Relaxed point defects in Sr3N2H4 (R-3m)

Each is one defect in a periodic cell, named by the atoms that it adds and removes. Nearby atoms may have rearranged, and its site needn't be the most stable one. Unless it was free, the lattice is the bulk crystal's, which may come from another functional.

One Sr vacancy (H28N14Sr20, charge -2), relaxed in r2SCAN+rVV10:
62
Lattice="-8.1277 -7.0388 0 2.0319 -10.5582 0 -2.0319 -5.8657 9.1247" pbc="T T T"
N -6.082 -15.23 1.448
N -4.059 -11.732 1.441
N -0.021 -11.739 1.447
N -6.077 -8.231 1.452
N -1.989 -8.213 1.477
N -4.079 -4.728 1.481
N -0.018 -4.658 1.483
H -6.059 -15.238 2.482
H -4.066 -11.728 2.476
H -0.031 -11.702 2.481
H -6.099 -8.253 2.486
H -2.01 -8.195 2.512
H -4.062 -4.715 2.517
H -0.019 -4.678 2.518
Sr -6.098 -12.861 2.78
Sr -2.067 -12.93 2.784
Sr -4.017 -9.402 2.78
Sr -2.027 -5.863 2.84
Sr -4.056 -16.451 2.863
Sr -8.152 -9.375 2.87
Sr 0.021 -9.362 2.864
H -6.1 -17.597 3.649
H -4.146 -14.076 3.691
H -8.066 -14.01 3.707
H -1.98 -10.639 3.689
H -6.036 -10.488 3.686
H -4.025 -7.12 3.704
H -2.115 -3.5 3.708
H -3.7 -16.271 5.275
H -2.159 -12.943 5.285
H -6.072 -12.784 5.282
H -8.164 -9.825 5.263
H -3.971 -9.469 5.273
H -0.375 -9.118 5.26
H -2.044 -5.862 5.338
Sr -4.192 -14.124 6.221
Sr -8.028 -14.002 6.226
Sr -0.105 -14.025 6.233
Sr -1.945 -10.649 6.221
Sr -6.045 -10.434 6.223
Sr -4.056 -7.169 6.228
H -4.054 -11.752 6.628
H -2.161 -15.359 6.674
H -8.138 -11.546 6.683
H -1.861 -8.283 6.684
H -7.577 -18.498 7.067
H -4.582 -18.431 7.074
H -6.135 -15.863 7.069
N -8.29 -18.879 7.723
N -3.886 -18.857 7.725
N -2.037 -15.247 7.695
N -6.118 -15.054 7.725
N -8.143 -11.739 7.7
N -4.069 -11.73 7.662
N -2.039 -8.207 7.701
Sr -6.122 -19.949 9.082
Sr -4.042 -16.453 9.082
Sr -8.115 -16.396 9.082
Sr -6.101 -12.92 9.09
Sr -2.012 -12.903 9.089
Sr -4.072 -9.37 9.088
Sr -2.032 -5.864 9.096

One H vacancy (H27N14Sr21, charge +1), loosely relaxed in r2SCAN+rVV10:
62
Lattice="-8.1277 -7.0388 0 2.0319 -10.5582 0 -2.0319 -5.8657 9.1247" pbc="T T T"
Sr -4.05 -14.097 0.03
Sr -6.118 -10.551 0.023
Sr -2.019 -10.535 0.023
N -4.059 -11.727 1.448
N -2.027 -8.206 1.444
N -4.05 -4.696 1.442
N 0.004 -4.695 1.447
N -6.078 -15.339 1.537
N 0.062 -11.669 1.54
N -6.176 -8.18 1.538
H -4.067 -11.728 2.482
H -2.136 -8.168 2.472
H 0.022 -4.795 2.476
H -3.981 -4.616 2.47
H -6.079 -15.274 2.574
H 0.015 -11.699 2.577
H -6.12 -8.21 2.575
Sr -3.951 -16.382 2.782
Sr -8.145 -9.489 2.78
Sr -0.087 -9.311 2.787
Sr -6.07 -12.931 2.87
Sr -2.026 -12.872 2.87
Sr -4.089 -9.387 2.873
Sr -2.029 -5.859 2.866
H -6.106 -10.595 3.747
H -2.053 -10.516 3.747
H -2.037 -3.532 3.747
H -4.015 -14.07 3.751
H -4.035 -7.044 3.754
H -0.004 -7.018 3.752
H -6.1 -19.724 5.229
H -7.937 -16.525 5.231
H -4.26 -16.542 5.229
H -6.1 -12.922 5.377
H -2.028 -12.89 5.377
H -4.086 -9.375 5.374
H -2.039 -5.862 5.395
Sr -8.129 -14.104 6.249
Sr -4.06 -14.094 6.234
Sr -6.109 -10.55 6.236
Sr -2.021 -10.549 6.239
Sr 0.025 -14.06 6.251
Sr -4.094 -7.031 6.252
Sr -6.094 -17.593 6.47
H -1.987 -15.23 6.621
H -8.122 -11.78 6.624
H -4.063 -11.732 6.608
H -2.074 -8.189 6.618
H -8.13 -18.766 6.658
H -4.065 -18.775 6.659
H -6.093 -15.249 6.656
N -4.071 -11.729 7.643
N -8.127 -18.762 7.693
N -4.07 -18.766 7.694
N -6.098 -15.25 7.691
N -2.074 -15.262 7.652
N -8.119 -11.685 7.655
N -2.004 -8.237 7.65
Sr -6.07 -12.909 9.096
Sr -2.04 -12.88 9.09
Sr -4.079 -9.401 9.092
Sr -2.032 -5.866 9.117

One H vacancy (H27N14Sr21, charge -1), relaxed in r2SCAN+rVV10:
62
Lattice="-8.1277 -7.0388 0 2.0319 -10.5582 0 -2.0319 -5.8657 9.1247" pbc="T T T"
Sr -4.072 -14.031 0.008
Sr -6.053 -10.572 0.011
Sr -2.07 -10.589 0.014
Sr 2.03 -10.557 0.007
Sr -4.062 -7.045 0.024
Sr 0.004 -7.034 0.023
Sr -2.037 -3.519 0.023
N -6.07 -15.274 1.441
N 0.013 -11.702 1.439
N -6.121 -8.22 1.441
N -1.986 -8.203 1.444
N -4.072 -4.731 1.444
N -0.025 -4.66 1.443
N -4.062 -11.734 1.524
H -6.097 -15.155 2.468
H -2.011 -15.159 2.47
H -8.054 -11.794 2.468
H -0.082 -11.772 2.467
H -6.021 -8.258 2.47
H -2.128 -8.234 2.468
Sr -4.06 -16.445 2.85
Sr -5.922 -12.802 2.858
Sr -2.201 -12.806 2.856
Sr -4.064 -9.584 2.852
Sr -8.15 -9.375 2.852
Sr 0.017 -9.369 2.85
Sr -2.028 -5.862 2.852
H -8.071 -14.03 3.746
H -4.039 -7.105 3.746
H -2.092 -3.5 3.748
H -6.09 -17.596 3.782
H -4.055 -14.177 3.812
H -6.179 -10.51 3.812
H -1.944 -10.509 3.812
H -6.134 -19.948 5.382
H -8.124 -16.392 5.384
H -4.049 -16.449 5.381
H -6.042 -12.876 5.384
H -2.095 -12.868 5.384
H -4.075 -9.45 5.384
H -2.039 -5.866 5.357
Sr -6.098 -17.6 6.279
Sr -8.108 -14.054 6.259
Sr -4.057 -14.09 6.299
Sr -0.033 -14.071 6.261
Sr -6.11 -10.563 6.3
Sr -2.031 -10.547 6.296
Sr -4.056 -7.072 6.258
H -8.137 -18.774 6.597
H -4.057 -18.778 6.595
H -2.037 -15.288 6.617
H -6.097 -15.244 6.594
H -8.156 -11.711 6.617
H -1.998 -8.202 6.619
H -4.063 -11.735 6.665
N -8.144 -18.775 7.632
N -4.059 -18.776 7.63
N -6.099 -15.238 7.629
N -2.023 -15.252 7.652
N -8.14 -11.742 7.652
N -4.069 -11.73 7.699
N -2.043 -8.201 7.653

One interstitial Sr atom (H28N14Sr22, charge +2), loosely relaxed in r2SCAN+rVV10:
64
Lattice="-8.1277 -7.0388 0 2.0319 -10.5582 0 -2.0319 -5.8657 9.1247" pbc="T T T"
Sr -6.099 -17.565 0.015
Sr -6.132 -10.603 0.041
Sr -1.987 -10.435 0.065
N -4.129 -11.738 1.342
N -6.124 -15.239 1.435
N -0.021 -11.733 1.401
N -4.104 -4.737 1.411
N -2.077 -8.276 1.49
N -0.032 -4.729 1.463
N -6.161 -8.244 1.805
H -5.257 -7.762 1.879
H -4.03 -12.21 2.252
H -0.046 -11.669 2.433
H -4.06 -4.75 2.444
H -6.254 -15.13 2.455
H -2.128 -8.219 2.521
H -0.101 -4.722 2.495
Sr -8.227 -9.423 2.649
Sr -4.165 -16.223 2.74
Sr -1.956 -12.964 2.834
Sr -3.987 -9.655 2.771
Sr -6.171 -12.835 2.911
Sr -0.033 -9.374 2.914
Sr -2.062 -5.912 2.854
H -4.077 -13.972 3.702
H -1.987 -10.667 3.736
H -2.033 -3.569 3.704
H -4.107 -7.107 3.793
H 0.003 -7.054 3.752
H -6.123 -17.576 3.866
H -6.15 -10.539 3.871
Sr -6.133 -8.215 4.557
H -6.13 -19.918 5.243
H -4.129 -9.435 5.24
H -4.085 -16.482 5.279
H -2.049 -12.965 5.345
H -1.99 -5.841 5.324
H -6.088 -12.953 5.416
H -0.161 -9.344 5.441
Sr -4.038 -14.164 6.223
Sr -0.017 -14.08 6.222
Sr -2.167 -10.639 6.204
Sr -8.148 -14.028 6.254
Sr -3.794 -7.107 6.339
Sr -6.305 -17.542 6.395
Sr -6.145 -10.658 6.416
H -2.023 -15.322 6.613
H -4.16 -11.863 6.64
H -0.147 -11.759 6.607
H -6.117 -15.181 6.68
H -8.206 -11.739 6.662
H -1.386 -8.654 7.12
N -4.068 -18.899 7.291
H -4.017 -17.886 7.419
N -8.206 -18.773 7.639
N -2.039 -15.345 7.648
N -6.097 -15.294 7.708
N -4.091 -11.764 7.666
N -8.157 -11.732 7.695
N -2.054 -8.224 7.776
Sr -6.166 -19.927 9.083
Sr -6.031 -12.92 9.058
Sr -2.029 -12.908 9.115
Sr -4.078 -9.438 9.099

One interstitial N atom (H28N15Sr21, charge +1), loosely relaxed in r2SCAN+rVV10:
64
Lattice="-8.1277 -7.0388 0 2.0319 -10.5582 0 -2.0319 -5.8657 9.1247" pbc="T T T"
Sr -4.08 -13.996 0.023
Sr -2.052 -10.476 0.032
Sr -0.036 -7.017 0.017
Sr -4.033 -7.086 0.102
N -0.083 -11.653 1.409
N -6.067 -8.177 1.442
N -1.939 -8.116 1.449
N -0.032 -4.675 1.365
N -6.086 -15.232 1.497
N -4.187 -11.612 1.477
N -4.027 -4.613 1.456
H -8.055 -11.635 2.388
H 0.016 -11.583 2.437
H -2.335 -8.241 2.394
H -6.118 -15.239 2.532
H -3.97 -11.824 2.464
Sr -8.19 -9.319 2.461
H -6.182 -8.107 2.466
H -4.036 -4.672 2.489
Sr -6.113 -12.881 2.807
Sr -4.038 -16.363 2.851
Sr -1.952 -12.866 2.888
Sr -0.084 -9.281 2.885
Sr -1.968 -5.834 2.854
Sr -4.306 -9.465 3.06
H -4.044 -13.987 3.722
H -4.048 -7.067 3.741
H -6.089 -17.795 3.845
H -8.089 -13.992 3.801
H 0.177 -13.88 3.848
H -2.1 -10.498 3.764
N -6.629 -10.453 4.16
H -6.767 -11.374 4.595
H -7.311 -9.866 4.66
H -4.033 -16.339 5.333
H -8.124 -16.316 5.381
H -6.078 -12.833 5.402
H -2.03 -12.846 5.365
H -2.082 -5.802 5.368
H -4.042 -9.376 5.534
Sr -6.053 -17.432 6.319
Sr -0.063 -14.06 6.318
Sr -8.162 -13.976 6.291
Sr -4.049 -14.02 6.262
Sr -1.966 -10.509 6.292
Sr -4.067 -7.008 6.275
H -8.068 -18.723 6.528
H -4.069 -18.759 6.592
H -2.084 -15.246 6.616
H -6.13 -15.073 6.625
H -8.078 -11.615 6.603
H -3.932 -11.726 6.677
Sr -5.942 -10.567 6.661
H -2.046 -8.172 6.677
N -7.999 -18.743 7.565
N -4.117 -18.716 7.63
N -2.025 -15.197 7.647
N -8.16 -11.596 7.639
N -6.086 -15.181 7.652
N -3.965 -11.725 7.711
N -2.017 -8.132 7.71
Sr -8.073 -16.383 9.079
Sr -0.018 -16.299 9.084
Sr -4.043 -9.346 9.122

One interstitial N atom (H28N15Sr21, charge +3), loosely relaxed in r2SCAN+rVV10:
64
Lattice="-8.1277 -7.0388 0 2.0319 -10.5582 0 -2.0319 -5.8657 9.1247" pbc="T T T"
N -4.457 -11.463 0.914
N -6.108 -15.257 1.403
N -0.031 -11.677 1.359
N -2.033 -8.231 1.435
N -4.072 -4.639 1.414
N -3.638 -12.008 1.502
N -6.105 -8.299 1.534
N 0.134 -4.602 1.563
H -0.34 -11.669 2.343
H -6.159 -15.427 2.421
H -4.088 -5.045 2.363
H -1.913 -8.082 2.453
H -8.044 -11.569 2.6
H -6.184 -8.242 2.569
Sr -8.303 -9.245 2.733
Sr -4.135 -16.455 2.845
Sr -6.204 -13.099 2.761
Sr -3.992 -9.16 2.788
Sr -1.933 -5.771 2.815
Sr -0.061 -9.429 2.862
Sr -1.991 -13.178 3.047
H -2.179 -10.695 3.614
H -4.007 -6.898 3.628
H -6.157 -17.551 3.725
H -4.137 -14.109 3.692
H 0.004 -7.108 3.703
H -1.958 -3.492 3.784
H -3.853 -11.447 4.094
H -4.484 -11.831 4.359
H -7.934 -9.503 5.144
H -6.151 -12.76 5.196
H -4.242 -9.278 5.209
H -1.979 -5.777 5.297
H -4.154 -16.446 5.357
H -8.179 -16.512 5.473
H -2.096 -12.96 5.455
Sr -4.025 -6.893 6.122
Sr -6.055 -17.816 6.198
Sr -8.126 -14.055 6.198
Sr -4.212 -14.135 6.211
Sr 0.046 -13.954 6.226
Sr -2.224 -10.568 6.151
Sr -6.095 -10.553 6.361
H -2.078 -8.191 6.507
H -2.023 -15.013 6.57
H -8.168 -11.753 6.588
H -4.114 -11.848 6.644
H -5.929 -8.202 6.699
H -6.321 -15.582 6.86
H -8.187 -17.951 7.221
N -2.167 -8.173 7.537
N -2.053 -15.211 7.583
N -8.143 -11.711 7.62
N -4.174 -18.803 7.696
N -4.106 -11.68 7.664
N -8.034 -18.812 7.772
N -6.146 -15.12 7.768
Sr -6.097 -20.151 9.038
Sr -3.898 -16.31 8.955
Sr -0.083 -16.343 9.015
Sr -8.463 -16.176 9.02
Sr -6.094 -12.905 9.113
Sr -2.057 -12.878 9.051
Sr -4.197 -9.315 9.072

One interstitial N atom (H28N15Sr21, charge -1), loosely relaxed in r2SCAN+rVV10:
64
Lattice="-8.1277 -7.0388 0 2.0319 -10.5582 0 -2.0319 -5.8657 9.1247" pbc="T T T"
Sr -4.059 -14.081 0.016
Sr -6.084 -10.589 0.027
Sr -2.066 -10.598 0.008
Sr 0.035 -6.978 0.066
Sr -2 -3.506 0.052
N -6.089 -8.198 1.321
N -6.033 -15.228 1.392
N -1.959 -8.122 1.384
N 0.109 -4.79 1.425
N -4.078 -11.872 1.493
N 0.011 -11.667 1.514
N -4.073 -4.671 1.472
H -7.639 -11.315 2.236
H -2.609 -7.913 2.155
H -3.704 -11.372 2.315
H -6.134 -8.184 2.347
H -6.238 -15.541 2.354
H -3.939 -4.986 2.446
H -0.139 -11.702 2.538
Sr -4.078 -16.498 2.734
Sr -5.999 -13.001 2.903
Sr -2.09 -13.046 2.88
Sr -0.265 -9.324 2.911
Sr -1.744 -5.783 2.895
Sr -8.116 -9.071 3.098
Sr -4.321 -9.255 3.154
H -6.28 -10.658 3.641
H -3.758 -6.901 3.643
H -2.201 -10.635 3.727
H -6.312 -17.162 3.779
H -1.986 -3.501 3.756
H -8.004 -14.12 3.862
H -4.044 -14.406 4.038
N -6.122 -7.993 4.638
H -4.082 -17.551 4.891
H -2.009 -12.976 5.363
H -0.184 -9.371 5.412
H -1.943 -5.917 5.366
H -6.444 -19.942 5.453
H -6.05 -12.734 5.462
H -3.953 -9.629 5.511
Sr -6.253 -10.212 6.077
Sr -6.17 -17.653 6.234
Sr -3.976 -7.216 6.199
Sr -0.05 -14.223 6.316
Sr -8.091 -14.078 6.342
Sr -2.004 -10.706 6.325
Sr -4.054 -13.907 6.447
H -2.148 -15.359 6.49
H -6.037 -15.256 6.481
H -8.044 -18.962 6.683
H -7.975 -11.745 6.654
H -1.877 -8.387 6.679
H -4.05 -18.576 6.791
H -4.283 -11.366 6.906
N -2.129 -15.411 7.529
N -6.019 -15.309 7.52
N -8.138 -18.785 7.695
N -8.176 -11.725 7.668
N -2.032 -8.208 7.684
N -4.066 -18.776 7.801
N -3.928 -11.753 7.791
Sr -6.063 -12.822 9.114
Sr -2.086 -5.909 9.108

One interstitial N atom (H28N15Sr21, charge -3), loosely relaxed in r2SCAN+rVV10:
64
Lattice="-8.1277 -7.0388 0 2.0319 -10.5582 0 -2.0319 -5.8657 9.1247" pbc="T T T"
Sr -4.073 -14.143 0.008
Sr -2.08 -10.53 0.005
Sr -1.978 -3.505 0.011
N -6.091 -8.22 1.316
N -6.192 -15.272 1.384
N -1.989 -8.125 1.378
N 0.054 -4.767 1.386
N -4.089 -11.822 1.482
N -0.054 -11.679 1.483
N -3.993 -4.69 1.492
H -6.043 -15.852 2.223
H -2.58 -7.979 2.211
H -7.678 -11.419 2.257
H -6.1 -8.209 2.348
H -4.111 -11.701 2.509
H 0.049 -11.694 2.512
H -4.049 -4.745 2.523
Sr -6.084 -13.131 2.829
Sr -2.032 -12.905 2.796
Sr -0.193 -9.287 2.828
Sr -1.844 -5.761 2.828
Sr -3.943 -16.631 3.11
Sr -4.32 -9.389 3.129
Sr -8.008 -9.18 3.101
H -6.265 -17.286 3.59
H -6.287 -10.874 3.608
H -3.698 -7.061 3.609
H -4.04 -14.128 3.757
H -2.085 -10.557 3.753
H 0.002 -7.044 3.85
H -2 -3.49 3.754
N -6.099 -8.219 4.56
H -2.04 -12.915 5.272
H -8.079 -16.436 5.37
H -6.125 -12.865 5.361
H -2.071 -5.909 5.368
H -6.464 -19.932 5.511
H -3.879 -16.119 5.512
H -3.901 -9.709 5.532
Sr -5.846 -17.612 5.989
Sr -6.224 -10.363 6.013
Sr -4.192 -7.255 6.024
Sr -0.189 -14.188 6.293
Sr -8.128 -14.086 6.326
Sr -4.087 -13.864 6.3
Sr -1.841 -10.675 6.295
H -6.057 -15.298 6.614
H -8.148 -11.69 6.601
H -2.086 -8.262 6.609
H -4.066 -18.787 6.774
H -7.585 -19.015 6.912
H -2.483 -15.575 6.861
H -4.121 -11.139 6.899
N -6.076 -15.175 7.64
N -8.206 -11.747 7.632
N -1.983 -8.277 7.638
N -8.175 -18.871 7.746
N -2.089 -15.189 7.734
N -3.973 -11.72 7.738
N -4.075 -18.774 7.806
Sr -8.084 -16.465 9.115
Sr -0.062 -16.45 9.116
Sr -6.089 -12.852 9.104
Sr -2.035 -12.911 9.122

One interstitial N atom (H28N15Sr21, charge -2, atomic moments summing to 0.6 μB), loosely relaxed in r2SCAN+rVV10:
64
Lattice="-8.1277 -7.0388 0 2.0319 -10.5582 0 -2.0319 -5.8657 9.1247" pbc="T T T"
Sr -4.083 -14.137 0.025
Sr 1.98 -10.578 0.001
Sr -2.073 -10.526 0.007
Sr -0.003 -7.045 0.009
Sr -1.986 -3.512 0.002
N -6.069 -8.205 1.326
N -6.184 -15.267 1.403
N -2.004 -8.167 1.391
N 0.047 -4.76 1.389
N -4.091 -11.769 1.501
N -0.016 -11.695 1.502
N -4.024 -4.71 1.495
H -2.559 -7.93 2.23
H -6.027 -15.828 2.257
H -7.654 -11.417 2.25
H -6.124 -8.225 2.357
H -4.116 -11.733 2.535
H 0.005 -11.674 2.537
H -3.979 -4.719 2.53
Sr -6.089 -13.114 2.839
Sr -2.043 -12.905 2.79
Sr -0.162 -9.279 2.841
Sr -1.825 -5.767 2.84
Sr -3.877 -16.595 3.033
Sr -4.261 -9.4 3.013
Sr -8.065 -9.213 3.057
H -6.175 -17.339 3.648
H -6.285 -10.806 3.634
H -3.686 -7.076 3.63
H -4.035 -14.135 3.756
H -2.083 -10.56 3.759
H -2.023 -3.495 3.753
H 0.006 -7.046 3.859
N -6.098 -8.218 4.56
H -2.043 -12.91 5.269
H -8.082 -16.437 5.367
H -6.129 -12.86 5.372
H -2.048 -5.9 5.374
H -6.478 -19.919 5.494
H -3.88 -16.19 5.49
H -3.991 -9.655 5.476
Sr -5.904 -17.594 6.104
Sr -6.288 -10.4 6.083
Sr -4.129 -7.226 6.061
Sr -0.207 -14.193 6.275
Sr -8.124 -14.089 6.323
Sr -4.082 -13.883 6.274
Sr -1.876 -10.67 6.273
H -6.05 -15.262 6.586
H -8.217 -11.718 6.592
H -2.042 -8.281 6.585
H -4.041 -18.769 6.762
H -7.608 -19.064 6.889
H -2.509 -15.575 6.869
H -4.136 -11.166 6.864
N -6.075 -15.225 7.62
N -8.173 -11.727 7.627
N -2.02 -8.261 7.62
N -8.164 -18.829 7.729
N -2.085 -15.192 7.732
N -3.979 -11.73 7.717
N -4.097 -18.79 7.793
Sr -8.091 -16.469 9.122
Sr -6.083 -12.856 9.105

One interstitial H atom (H29N14Sr21, charge +1), loosely relaxed in r2SCAN+rVV10:
64
Lattice="-8.1277 -7.0388 0 2.0319 -10.5582 0 -2.0319 -5.8657 9.1247" pbc="T T T"
Sr -4.042 -7.093 0.01
Sr 0.016 -7.002 0.005
Sr -2.056 -3.508 0.024
H -4.029 -11.824 0.418
N -4.08 -11.671 1.429
N -6.081 -15.207 1.468
N -0.003 -11.686 1.471
N -6.114 -8.229 1.463
N -2.046 -8.223 1.483
N -4.081 -4.663 1.482
N 0.037 -4.657 1.455
H -4.064 -12.615 1.821
H -6.056 -15.169 2.502
H -2.09 -15.174 2.516
H 0.136 -11.648 2.495
H -2.031 -8.256 2.517
H -5.985 -8.15 2.485
H -0.234 -4.586 2.452
Sr -4.081 -16.387 2.878
Sr -6.245 -12.835 2.925
Sr -1.887 -12.845 2.916
Sr -4.052 -9.462 2.895
Sr -8.054 -9.343 2.91
Sr 0.03 -9.332 2.89
Sr -2.108 -5.903 2.865
H -4.056 -13.885 3.638
H -4.13 -7.103 3.748
H -1.964 -3.538 3.747
H -6.09 -17.57 3.79
H -6.06 -10.556 3.799
H -2.002 -10.543 3.78
H -0.044 -7.01 3.777
H -6.078 -19.921 5.43
H -8.119 -16.415 5.391
H -4.08 -16.348 5.364
H -6.136 -12.919 5.38
H -1.991 -12.894 5.369
H -4.049 -9.41 5.388
H -2.099 -5.889 5.367
Sr -0.004 -14.102 6.249
Sr -4.052 -14.026 6.247
Sr -6.105 -17.564 6.323
Sr -8.141 -14.085 6.278
Sr -6.068 -10.574 6.283
Sr -2.001 -10.552 6.279
Sr -4.117 -7.066 6.261
H -2.027 -15.271 6.628
H -8.105 -11.754 6.615
H -4.028 -11.687 6.64
H -2.073 -8.181 6.63
H -8.084 -18.789 6.687
H -4.157 -18.798 6.7
H -6.065 -15.24 6.7
N -8.144 -11.755 7.647
N -8.128 -18.767 7.721
N -4.063 -18.757 7.73
N -6.099 -15.248 7.734
N -2.03 -15.224 7.661
N -4.068 -11.739 7.673
N -2.048 -8.206 7.662
Sr -6.109 -20.175 9.035
Sr -8.277 -16.338 9.107
Sr -3.902 -16.317 9.097
Sr -2.04 -5.878 9.123

One interstitial H atom (H29N14Sr21, charge -1), relaxed in r2SCAN+rVV10:
64
Lattice="-8.1277 -7.0388 0 2.0319 -10.5582 0 -2.0319 -5.8657 9.1247" pbc="T T T"
N -6.09 -15.277 1.405
N -4.06 -11.741 1.397
N 0.039 -11.719 1.384
N -6.096 -8.199 1.4
N -1.993 -8.21 1.46
N -4.067 -4.712 1.461
N -0.012 -4.666 1.455
H -0.351 -11.547 2.325
H -5.854 -15.104 2.395
H -4.052 -11.721 2.428
H -6.104 -8.543 2.373
H -2.009 -8.231 2.494
H -4.082 -4.729 2.495
H 0.032 -4.64 2.488
Sr -4.041 -16.568 2.838
Sr -8.28 -9.321 2.848
Sr 0.116 -9.298 2.838
Sr -2.01 -5.865 2.82
Sr -2.146 -12.943 2.946
Sr -6.045 -12.8 2.94
Sr -3.99 -9.462 2.932
H -4.148 -14.255 3.675
H -1.829 -10.575 3.654
H -6.2 -10.383 3.661
H -4.018 -7.065 3.744
H 0.037 -7.001 3.746
H -6.087 -17.594 3.789
H -2.069 -3.532 3.75
H -4.057 -11.731 4.523
H -2.028 -5.866 5.324
H -6.106 -19.95 5.362
H -8.148 -16.418 5.357
H -4.059 -16.422 5.36
H -1.949 -13.043 5.404
H -6.26 -12.909 5.402
H -4.008 -9.24 5.395
Sr -6.002 -10.555 6.144
Sr -2.076 -10.645 6.142
Sr -4.119 -14.002 6.152
Sr -6.097 -17.601 6.286
Sr -8.192 -14.108 6.281
Sr 0.058 -14.123 6.282
Sr -4.052 -6.967 6.275
H -8.132 -18.795 6.593
H -4.038 -18.77 6.589
H -6.111 -15.241 6.586
H -2.075 -15.105 6.644
H -2.12 -8.317 6.638
H -7.982 -11.766 6.656
H -4.064 -11.736 6.652
N -8.139 -18.773 7.628
N -4.065 -18.764 7.623
N -6.096 -15.248 7.62
N -2.009 -15.25 7.665
N -8.146 -11.751 7.676
N -4.072 -11.727 7.683
N -2.044 -8.197 7.662
Sr -6.072 -19.963 9.107
Sr -8.157 -16.434 9.105
Sr -4.057 -16.401 9.107
Sr -6.09 -12.929 9.106
Sr -2.007 -12.888 9.105
Sr -4.086 -9.376 9.099
Sr -2.033 -5.866 9.106

One interstitial H atom (H29N14Sr21, charge +2, atomic moments summing to 0.7 μB), loosely relaxed in r2SCAN+rVV10:
64
Lattice="-8.1277 -7.0388 0 2.0319 -10.5582 0 -2.0319 -5.8657 9.1247" pbc="T T T"
H -4.046 -11.868 0.453
N 0.038 -11.717 1.448
N -6.114 -15.229 1.476
N -4.111 -11.674 1.456
N -2.046 -8.251 1.481
N -6.113 -8.23 1.457
N -4.054 -4.705 1.483
N -0.004 -4.645 1.49
H -4.109 -12.6 1.893
H -5.325 -7.825 1.976
H -0.751 -4.162 2.008
H -6.103 -15.136 2.506
H 0.194 -11.73 2.469
H -2.058 -8.259 2.515
H -4.12 -4.714 2.517
Sr -4.138 -16.404 2.892
Sr -1.872 -12.893 2.879
Sr -6.315 -12.806 2.946
Sr -4.04 -9.53 2.945
Sr 0.023 -9.375 2.896
Sr -2.07 -5.923 2.896
Sr -7.899 -9.3 3.011
H -4.092 -13.892 3.578
H -4.153 -7.135 3.694
H -1.878 -3.514 3.728
H -6.115 -17.546 3.812
H -6.027 -10.596 3.848
H -1.962 -10.594 3.774
H -0.074 -7.056 3.796
H -4.061 -16.321 5.319
H -1.974 -12.916 5.341
H -8.086 -16.383 5.423
H -6.147 -12.955 5.41
H -3.981 -9.452 5.407
H -2.156 -5.883 5.368
H -6.023 -19.863 5.533
Sr -4.017 -14.035 6.22
Sr -4.206 -7.11 6.224
Sr -6.036 -17.45 6.282
Sr -0.005 -14.099 6.256
Sr -8.226 -14.045 6.283
Sr -6.005 -10.593 6.263
Sr -1.921 -10.59 6.29
H -1.994 -15.332 6.641
H -8.064 -11.69 6.607
H -3.953 -11.69 6.646
H -2.146 -8.223 6.631
H -6.12 -15.094 6.73
H -7.868 -18.836 6.774
H -4.793 -19.17 7.199
N -8.13 -11.735 7.638
N -6.042 -15.258 7.748
N -2.042 -15.221 7.667
N -4.064 -11.744 7.673
N -2.063 -8.211 7.66
N -8.109 -18.753 7.776
N -4.065 -18.725 7.771
Sr -6.147 -20.196 9.112
Sr -8.257 -16.321 9.103
Sr -3.918 -16.326 9.11
Sr -6.033 -12.922 9.081
Sr -2.026 -12.905 9.121
Sr -4.092 -9.363 9.092
Sr -2.053 -5.878 9.106

Sr in place of one N atom (H28N13Sr22, charge +3), relaxed in r2SCAN+rVV10:
63
Lattice="-8.1277 -7.0388 0 2.0319 -10.5582 0 -2.0319 -5.8657 9.1247" pbc="T T T"
Sr 2.027 -10.557 0.006
Sr -3.995 -7.186 0.032
Sr 0.091 -6.908 0.027
Sr -2.188 -3.505 0.031
N -6.04 -15.221 1.456
N -0.044 -11.703 1.457
N -6.095 -8.269 1.46
N -2.009 -8.242 1.491
N -4.093 -4.694 1.492
N 0.032 -4.663 1.49
H -4.061 -11.73 2.061
H -6.079 -15.328 2.482
H 0.061 -11.67 2.483
H -6.173 -8.179 2.485
H -2.071 -8.211 2.521
H -4.042 -4.66 2.522
H 0.018 -4.719 2.521
Sr -4.013 -16.423 2.918
Sr -8.153 -9.422 2.915
Sr -0.021 -9.338 2.917
Sr -2.03 -5.866 2.857
Sr -6.079 -12.952 2.995
Sr -1.988 -12.865 2.996
Sr -4.116 -9.376 2.993
H -6.093 -17.593 3.607
H -3.995 -14.067 3.793
H -6.116 -10.617 3.8
H -2.064 -10.508 3.794
H -4.056 -7.058 3.769
H 0.017 -7.024 3.769
H -2.043 -3.52 3.767
H -6.053 -19.934 5.375
H -8.146 -16.464 5.37
H -4.103 -16.387 5.374
H -2.041 -5.869 5.352
H -6.088 -13.024 5.456
H -1.939 -12.838 5.454
H -4.174 -9.336 5.455
Sr -6.103 -17.597 5.957
Sr -8.161 -14.151 6.224
Sr 0.077 -14.073 6.224
Sr -4.117 -6.977 6.224
Sr -3.989 -14.041 6.258
Sr -6.101 -10.644 6.258
Sr -2.096 -10.513 6.258
H -1.904 -15.171 6.565
H -8.114 -11.885 6.563
H -2.171 -8.142 6.564
H -4.059 -11.731 6.657
H -4.081 -18.832 6.818
H -8.177 -18.742 6.802
H -6.037 -15.238 6.821
N -1.917 -15.17 7.595
N -8.119 -11.884 7.593
N -2.176 -8.148 7.593
N -4.069 -11.731 7.693
N -4.245 -18.71 7.828
N -7.999 -18.643 7.812
N -6.072 -15.44 7.831
Sr -6.106 -17.609 8.913
Sr -6.055 -20.567 9.11
Sr -8.677 -16.137 9.105
Sr -3.559 -16.089 9.109
